Relaxed point defects in ScAl3N4 (Cm)

Each is one defect in a periodic cell, named by the atoms that it adds and removes. Nearby atoms may have rearranged, and its site needn't be the most stable one. Unless it was free, the lattice is the bulk crystal's, which may come from another functional.

One interstitial Cu atom (Al24CuN32Sc8, net moment 1 μB), relaxed in r2SCAN with the lattice free:
65
Lattice="2.678 -6.4116 -4.9391 -2.678 -6.4116 4.9391 -17.0255 0 9.772" pbc="T T T"
Al 1.293 -8.029 -2.541
Al 1.293 -4.8 -2.541
N -1.963 -6.415 -1.014
Al -2.724 -8.184 -0.353
Al -2.724 -4.646 -0.353
Sc 0.005 -9.63 -0.049
Sc -0.057 -6.415 -0.042
Sc 0.005 -3.2 -0.049
N -5.733 -6.415 1.183
N -3.088 -11.222 1.432
N -3.088 -1.608 1.432
N -3.1 -8.062 1.494
N -3.1 -4.768 1.494
Al -4.102 -9.655 2.011
Al -4.102 -3.175 2.011
Al -4.043 -6.415 2.053
Al -1.363 -8.049 2.379
Al -7.218 -6.415 2.372
Al -1.363 -4.781 2.379
N -7.032 -8.044 3.366
N -7.032 -4.786 3.366
N -6.986 -11.161 3.548
N -6.986 -1.668 3.548
N -10.395 -8.056 3.706
N -10.395 -4.773 3.706
N -4.488 -9.59 3.897
N -4.466 -6.415 3.92
N -4.488 -3.239 3.897
Al -11.327 -6.415 4.067
Al -5.416 -7.992 4.398
Al -5.416 -4.838 4.398
Sc -8.551 -7.929 4.758
Sc -8.551 -4.901 4.758
Sc -8.55 -11.206 4.898
Sc -14.233 -6.415 4.861
Sc -8.55 -1.623 4.898
N -14.338 -8.062 6.04
N -12.066 -6.415 5.992
N -14.338 -4.767 6.04
N -8.444 -9.566 6.087
N -8.444 -3.264 6.087
Cu -10.272 -6.415 6.164
N -11.593 -9.597 6.281
N -8.373 -6.415 6.25
N -11.593 -3.233 6.281
Al -12.559 -11.21 6.817
Al -12.643 -8.042 6.842
Al -12.643 -4.787 6.842
Al -12.559 -1.619 6.817
Al -6.634 -6.415 6.908
Al -9.852 -9.583 7.293
Al -9.852 -3.246 7.293
Al -9.018 -6.415 7.985
N -15.582 -9.618 8.262
N -15.63 -6.415 8.258
N -15.582 -3.212 8.262
N -13.027 -8.007 8.728
N -13.027 -4.823 8.728
Al -13.946 -9.617 9.246
Al -13.962 -6.415 9.245
Al -13.946 -3.213 9.246
N -16.957 -8.016 10.933
N -16.957 -4.814 10.933
N -14.283 -6.415 11.191
N -18.325 -6.415 13.066
